Relaxed structures from a DFT study of interstitial Hf near the interface of monoclinic HfO2(001) on amorphous SiO2

They can include metastable forms and reference structures, such as a clean host or a free molecule. Learned potentials proposed many of the starting structures, and made any amorphous part.

A periodic cell (Hf101O356Si78, charge +2), relaxed in HSE06:
535
Lattice="11.5873 11.5557 0 -11.3424 11.5557 0 0 0 26.6217" pbc="T T T"
O 2.917 8.595 0.038
O 0.657 15.637 0.044
O -1.005 1.799 0.124
O 0.487 4.08 0.058
O 7.939 8.821 0.107
O -3.593 8.884 0.102
O 3.454 11.308 0.082
O -0.851 13.387 0.08
O 3.015 20.224 0.062
O 1.224 6.727 0.211
O -7.838 11.296 0.244
O 1.327 18.296 0.209
O 6.296 15.7 0.31
O -1.822 5.316 0.512
O 0.614 9.303 0.496
O 2.906 13.84 0.514
O 0.719 20.852 0.51
O -3.954 11.836 0.581
O 7.58 11.789 0.608
O -1.713 16.797 0.552
O 5.486 6.924 0.722
O -6.017 7.033 0.74
Hf 5.693 11.4 0.657
O -8.541 14.003 0.698
Hf 3.557 6.768 0.918
Hf 3.66 18.327 0.943
Hf -1.441 9.03 1.003
Hf -5.824 11.444 0.966
Hf -1.345 20.557 0.967
Hf -3.626 16.088 1.119
Hf 0.788 2.217 1.194
Hf -3.691 4.46 1.25
Hf 0.905 13.779 1.208
Hf 9.242 12.32 1.412
Hf -2.245 12.354 1.363
Hf 4.858 14.738 1.39
Hf 2.421 10.09 1.539
Hf 0.126 5.571 1.597
Hf -9.045 10.091 1.563
Hf -6.844 14.742 1.582
Hf 0.278 17.136 1.592
Hf -4.627 7.934 1.685
Hf 6.814 7.988 1.662
O -10.125 11.859 1.75
O -3.069 14.318 1.701
O 3.752 16.455 1.748
O 1.319 11.862 1.769
O 8.437 14.216 1.819
O 3.635 4.962 1.889
O -5.579 9.696 1.887
O 5.823 9.706 1.859
O -0.821 7.356 2.002
O -0.708 18.893 1.989
O -1.368 10.723 2.381
O 10.132 10.661 2.396
O -5.914 12.991 2.363
O 5.591 12.982 2.353
O -3.594 17.675 2.394
O -3.711 6.15 2.456
O 3.276 8.333 2.538
O 1.045 15.315 2.535
O 0.92 3.765 2.553
O -8.168 8.354 2.559
O -0.627 1.728 2.735
O 8.601 8.638 2.706
O -2.836 8.669 2.708
O -0.546 13.303 2.707
O -5.085 15.595 2.67
O 3.843 10.943 2.788
O -7.538 10.952 2.804
O 6.437 15.557 2.825
O 1.818 17.82 2.814
O 1.632 6.268 2.858
O -1.144 5.107 3.22
O 1.235 9.736 3.243
O -3.245 12.149 3.23
O 3.684 14.408 3.224
O -0.976 16.68 3.236
O 8.268 12.092 3.285
O -7.775 14.424 3.348
O 1.402 21.3 3.281
O -5.563 7.562 3.488
O 5.882 7.563 3.457
Hf 0.34 11.568 3.642
Hf -1.967 6.968 3.718
Hf 4.832 9.342 3.745
Hf -11.132 11.548 3.655
Hf 7.274 13.829 3.692
Hf -4.197 13.897 3.67
Hf 2.758 16.165 3.698
Hf -1.831 18.515 3.706
Hf 2.561 4.667 3.787
Hf -6.619 9.31 3.776
Hf 4.096 12.603 4.03
Hf 1.754 7.951 4.129
Hf -2.805 10.32 4.09
Hf 8.665 10.279 4.106
Hf -7.393 12.558 4.133
Hf -0.467 14.906 4.147
Hf 1.897 19.479 4.142
Hf -0.611 3.336 4.162
Hf -5.141 5.66 4.192
Hf -5.045 17.245 4.161
O -4.814 10.04 4.448
O 6.65 10.01 4.447
O -9.409 12.33 4.428
O 2.057 12.349 4.396
O -2.608 3.028 4.508
O 4.316 5.382 4.504
O -2.492 14.61 4.455
O 4.451 16.938 4.482
O -0.243 7.556 4.571
O -0.111 19.123 4.552
O -0.927 10.568 5.021
O 10.55 10.551 5.041
O -5.471 12.9 5.017
O 5.987 12.866 5.031
O 1.299 3.627 5.13
O -3.239 5.933 5.115
O 3.635 8.251 5.143
O 1.436 15.197 5.093
O -3.136 17.488 5.074
O -7.813 8.252 5.163
O -0.312 1.461 5.34
O 4.381 10.718 5.341
O -0.187 13.031 5.316
O -4.745 15.344 5.317
O 2.064 6.071 5.426
O -2.515 8.398 5.36
O -7.078 10.723 5.365
O 6.734 15.332 5.387
O 2.198 17.635 5.409
O -2.379 19.935 5.364
O 1.357 8.98 5.908
O -3.185 11.316 5.895
O 8.281 11.283 5.918
O 3.722 13.597 5.892
O -0.846 15.931 5.941
O 1.492 20.512 5.924
O -0.967 4.379 5.956
O -5.505 6.589 6.048
O 5.959 6.599 6.023
O -7.752 13.557 5.96
Hf 1.57 1.731 6.325
Hf -0.618 8.621 6.348
Hf -5.169 10.958 6.312
Hf 6.279 10.959 6.297
Hf 1.721 13.295 6.283
Hf -2.858 15.622 6.324
Hf -2.979 4.051 6.359
Hf 3.934 6.36 6.391
Hf 4.055 17.906 6.388
Hf -0.486 20.177 6.35
Hf 3.105 9.657 6.746
Hf -1.434 11.983 6.705
Hf 10.019 11.967 6.722
Hf -6.02 14.317 6.727
Hf 5.442 14.303 6.724
Hf 0.759 5.063 6.822
Hf -3.763 7.347 6.797
Hf -8.364 9.649 6.772
Hf 0.898 16.619 6.79
Hf -3.642 18.91 6.785
O -9.338 11.434 7.05
O 2.139 11.447 7.031
O 4.368 4.534 7.141
O -4.747 9.127 7.098
O 6.72 9.126 7.099
O -2.384 13.796 7.1
O 9.092 13.784 7.133
O 4.495 16.086 7.141
O -0.149 6.86 7.241
O -0.026 18.409 7.226
O -0.59 10.283 7.628
O -5.138 12.605 7.646
O -0.462 21.829 7.647
O 1.648 3.347 7.732
O 6.331 12.599 7.655
O 1.775 14.905 7.703
O -2.775 17.21 7.733
O -2.893 5.654 7.766
O -7.464 7.952 7.77
O 4.003 7.962 7.758
O -6.677 10.515 7.94
O 4.786 10.516 7.926
O 0.222 12.844 7.931
O 0.101 1.285 7.96
O 2.452 5.913 8.045
O -2.112 8.194 8.028
O -4.329 15.184 7.956
O 7.147 15.175 7.994
O 2.573 17.464 8.037
O -1.987 19.745 8.031
O 2.006 9.301 8.499
O -2.525 11.639 8.496
O 8.948 11.631 8.521
O 4.403 13.985 8.531
O 2.132 20.854 8.519
O -0.312 4.707 8.626
O -7.039 14.001 8.551
O -0.185 16.262 8.601
O -4.795 7.037 8.675
O 6.666 7.035 8.659
Hf 5.671 8.81 8.944
Hf -10.379 11.11 8.897
Hf 1.089 11.116 8.871
Hf -3.435 13.429 8.889
Hf 8.036 13.425 8.913
Hf 3.326 4.21 8.992
Hf -5.798 8.805 8.954
Hf 3.451 15.761 8.98
Hf -1.24 6.518 9.082
Hf -1.109 18.065 9.068
Hf -6.647 12.154 9.295
Hf 4.825 12.152 9.29
Hf 0.159 2.893 9.4
Hf -4.366 5.206 9.444
Hf -2.092 9.836 9.36
Hf 9.378 9.825 9.376
Hf 0.283 14.45 9.368
Hf -4.245 16.765 9.425
Hf 2.488 7.558 9.463
Hf 2.614 19.101 9.472
O -4.078 9.544 9.726
O 7.392 9.532 9.737
O -8.642 11.829 9.667
O 2.828 11.816 9.656
O -1.708 13.994 9.843
O -1.828 2.442 9.872
O 0.528 7.098 9.928
O 5.217 16.449 9.865
O -6.246 16.458 9.858
O 0.649 18.648 9.927
O -0.211 10.141 10.189
O -4.756 12.407 10.245
O -0.085 21.688 10.213
O 2.026 3.186 10.323
O 6.711 12.403 10.256
O 2.143 14.742 10.298
O -2.501 5.374 10.39
O -7.033 7.741 10.393
O 4.43 7.744 10.381
O -2.377 16.915 10.351
O -6.328 10.234 10.521
O 5.14 10.236 10.511
O 0.587 12.553 10.534
O -4.011 14.849 10.509
O 7.46 14.85 10.534
O 0.465 0.993 10.569
O 2.838 5.608 10.645
O 2.959 17.163 10.641
O -1.773 7.919 10.725
O -1.649 19.462 10.735
O 2.112 8.832 11.106
O 8.977 10.948 11.148
O -2.495 10.956 11.128
O -7.026 13.172 11.077
O 4.439 13.186 11.059
O 2.236 20.375 11.116
O -0.092 15.425 11.237
O -0.211 3.87 11.263
O -4.748 6.121 11.515
Hf -9.022 12.774 11.55
Hf 2.441 12.773 11.523
O -4.618 17.681 11.502
Hf -2.25 3.63 11.595
Hf 4.716 5.931 11.632
Hf -4.407 10.47 11.607
Hf 7.063 10.466 11.613
Hf -2.128 15.181 11.565
Hf 4.833 17.477 11.641
Hf 0.114 8.246 11.717
Hf 0.234 19.793 11.725
Hf -0.706 11.536 11.825
Hf -5.214 13.763 11.791
Hf 6.248 13.76 11.801
Hf -7.609 9.464 11.91
Hf 3.856 9.473 11.899
Hf 10.762 11.527 11.861
Hf 1.671 16.151 12.035
Hf 1.559 4.597 12.051
O -8.457 11.132 12.336
O 3.022 11.146 12.331
Hf -3.067 7.041 12.407
O -3.952 8.769 12.373
O 7.517 8.77 12.393
Hf -2.945 18.597 12.417
O -6.328 15.428 12.484
O 5.131 15.423 12.495
O 1.463 6.875 12.587
O 1.58 18.421 12.591
O -0.445 9.839 12.699
O -0.318 21.379 12.72
O -1.704 13.211 12.774
O 9.759 13.207 12.8
O 2.664 14.453 12.84
O 2.554 2.901 12.87
O -4.135 12.234 12.87
O 7.328 12.235 12.879
O -7.457 7.694 12.995
O 4.014 7.703 12.984
O -3.723 14.63 13.024
O 7.739 14.631 13.039
O -2.01 16.514 13.049
O -2.127 4.958 13.086
O -6.02 10.526 13.097
O 5.45 10.522 13.088
O 0.82 12.218 13.137
O -0.991 7.079 13.179
O -10.646 12.214 13.185
O -0.87 18.626 13.197
O 3.289 5.393 13.281
O 3.402 16.939 13.282
Si 4.113 14.676 13.548
Si 2.725 6.889 13.595
O -6.544 13.182 13.607
O 4.904 13.17 13.593
Si -3.086 13.266 13.632
Si 8.372 13.266 13.649
Si -7.33 14.69 13.56
O 0.572 16.321 13.641
Si 2.839 18.435 13.603
O 0.46 4.782 13.656
Si -0.888 5.589 13.94
Si -0.778 17.122 13.929
Si -6.3 11.633 14.248
Si 5.157 11.626 14.238
O 1.618 9.844 14.263
O 1.74 21.401 14.298
O -3.426 6.948 14.377
O -3.298 18.472 14.386
Si -10.628 11.298 14.51
Si 0.837 11.3 14.46
O -0.668 11.031 15.045
O 2.33 7.431 15.066
O 10.791 11.014 15.076
O -7.544 11.128 15.098
O 3.925 11.088 15.085
O -7.399 15.112 15.073
O 3.999 15.065 15.066
O 2.444 18.979 15.074
O -3.123 13.241 15.253
O 8.325 13.25 15.27
O -5.183 11.813 15.388
O 6.266 11.827 15.381
O -1.068 5.397 15.536
Si 1.635 8.823 15.535
O -2.471 9.109 15.533
O 8.992 9.069 15.547
O -0.984 16.873 15.516
Si 1.767 20.374 15.562
O 1.635 11.99 15.71
Si -3.245 7.691 15.78
O -9.835 11.969 15.776
Si -3.105 19.195 15.799
O 0.091 8.659 15.951
Si -1.092 9.78 15.996
O 0.227 20.217 16.004
Si -0.981 21.314 16.02
Si -4.42 12.947 16.232
Si 7.013 12.966 16.232
Si -8.547 11.154 16.347
Si 2.897 11.161 16.31
O -4.681 7.979 16.439
O -5.301 14.304 16.444
O 6.126 14.322 16.422
O 6.802 7.84 16.49
Si -6.688 15.155 16.511
Si 4.732 15.161 16.489
O -8.963 9.612 16.697
O 2.462 9.629 16.682
O 4.831 5.165 16.843
O 4.901 16.742 16.754
O -2.463 6.89 16.981
O -2.285 18.416 16.988
Si -1.229 5.856 17.073
Si -1.086 17.344 17.055
O -1.223 10.327 17.493
O 10.187 10.303 17.51
O -7.757 14.528 17.533
O 3.676 14.56 17.541
O 0.307 18.027 17.506
O 0.125 6.582 17.579
O -7.901 11.89 17.625
O 3.512 11.918 17.581
O -6.871 7.726 17.679
O 4.574 7.726 17.66
O -4.097 12.336 17.691
O 7.316 12.363 17.697
Si 6.078 8.339 17.823
Si -5.376 8.359 17.827
Si 4.196 6.172 17.947
O 6.331 9.922 17.87
Si 4.343 17.719 17.925
O -5.203 9.948 18.007
O 2.61 6.005 18.073
O 2.768 17.563 18.135
O -1.452 4.674 18.203
O -1.328 16.191 18.21
Si -8.201 13.273 18.423
Si 3.197 13.288 18.393
O 1.568 1.737 18.748
Si 7.026 11.114 18.714
O 1.624 13.332 18.723
Si 1.323 17.887 18.743
Si 1.2 6.364 18.753
Si -4.398 11.132 18.757
Si -1.373 10.589 19.061
Si 10.045 10.597 19.072
O -4.775 7.687 19.188
O 5.124 17.21 19.241
O 4.902 5.73 19.334
O 6.58 7.761 19.273
O -2.963 10.7 19.382
O 8.458 10.747 19.39
O -0.57 11.932 19.43
O 10.902 11.918 19.404
O 1.347 7.696 19.638
O 1.373 19.247 19.591
Si -0.742 4.365 19.657
O 0.67 5.158 19.69
O 4.086 13.305 19.724
O -7.285 13.36 19.748
Si -0.632 15.923 19.68
O 0.788 16.699 19.697
Si 0.401 1.464 19.836
O -0.692 9.383 19.905
O 5.93 11.401 19.86
Si 0.511 13.038 19.865
O -0.65 20.943 19.939
O -0.443 2.819 19.967
Si -5.295 6.418 20.037
O -5.38 11.559 19.967
O -0.352 14.384 20.046
Si 6.081 6.486 20.124
O -4.067 5.42 20.296
O -9.694 10.087 20.413
O -4.003 17.076 20.357
Si 0.742 8.906 20.488
O 1.837 10.109 20.463
Si 0.794 20.442 20.472
Si 4.934 12.346 20.694
Si -6.503 12.385 20.764
O -1.649 4.839 20.912
O -1.554 16.48 20.896
O -10.172 12.531 21.204
O 1.308 12.545 21.209
Si -3.12 4.976 21.52
O -5.967 6.812 21.47
Si -9.294 11.193 21.525
O -7.69 11.49 21.455
O 5.957 13.253 21.537
Si -3.023 16.552 21.52
O 5.42 6.815 21.59
Si 2.202 11.228 21.587
O 3.803 11.54 21.566
O -5.638 13.211 21.868
O 0.547 8.468 22.044
O -3.541 15.062 21.979
O 5.364 15.745 21.984
O 0.648 20.001 22.033
O 7.884 15.125 22.133
O -6.042 15.736 22.065
Si 6.381 14.546 22.372
Si -5.005 14.561 22.46
Si 5.175 17.251 22.549
Si 5.01 5.663 22.637
O -3.143 6.158 22.653
O -3.11 17.613 22.774
O -9.746 10.568 22.98
O 1.717 10.593 23.025
O 3.685 17.383 23.094
O 3.504 5.648 23.175
Si 0.755 9.315 23.399
Si 0.856 20.862 23.379
O -5.447 5.84 23.842
Si -4.033 6.569 23.945
O 6.187 14.047 23.912
O -0.561 21.372 23.933
O -0.674 9.789 23.973
O -5.418 17.354 23.978
Si -6.69 10.245 24.106
O -4.866 14.369 24.097
Si -3.988 18.084 24.059
O -4.268 8.147 24.208
O -7.292 11.751 24.248
O 7.126 8.095 24.292
O -1.19 12.244 24.319
O 10.189 12.252 24.326
O 1.665 4.375 24.355
O -0.059 14.522 24.397
O 1.819 16.289 24.356
O -0.573 3.096 24.461
O -3.17 10.424 24.49
O 8.278 10.356 24.472
Si 3.345 16.742 24.548
Si 3.159 4.897 24.567
O 1.339 8.375 24.583
O 3.656 12.983 24.586
O 1.453 19.961 24.585
O -0.645 5.643 24.786
Si 9.795 10.748 24.785
Si -1.633 10.761 24.8
O -7.32 15.008 24.805
O -0.682 16.999 24.764
Si 4.927 13.991 24.895
O 4.242 15.443 24.935
Si 0.243 4.344 25.078
Si 0.461 15.905 25.056
Si -0.493 1.676 25.188
Si -0.227 13.158 25.192
O -3.28 6.007 25.265
Si -4.13 9.372 25.253
Si 7.276 9.381 25.29
Si -5.803 14.618 25.358
O -3.251 17.486 25.402
O 1.089 1.337 25.516
O -5.576 10.168 25.474
Hf -8.231 12.773 25.647
O 5.945 10.166 25.704
O 1.26 12.615 25.681
O 3.586 17.79 25.696
O 3.474 5.787 25.82
Si -1.767 6.247 25.778
Si -1.674 17.716 25.802
O -1.38 7.769 26.031
Si 2.898 12.643 25.978
O -1.232 19.222 26.011
Si 1.394 8.203 26.179
Si 1.516 19.773 26.182
O -6.24 13.331 26.287
O 9.968 10.725 26.401
O -1.512 10.771 26.424
O 5.33 13.379 26.365
O -5.256 15.557 26.573
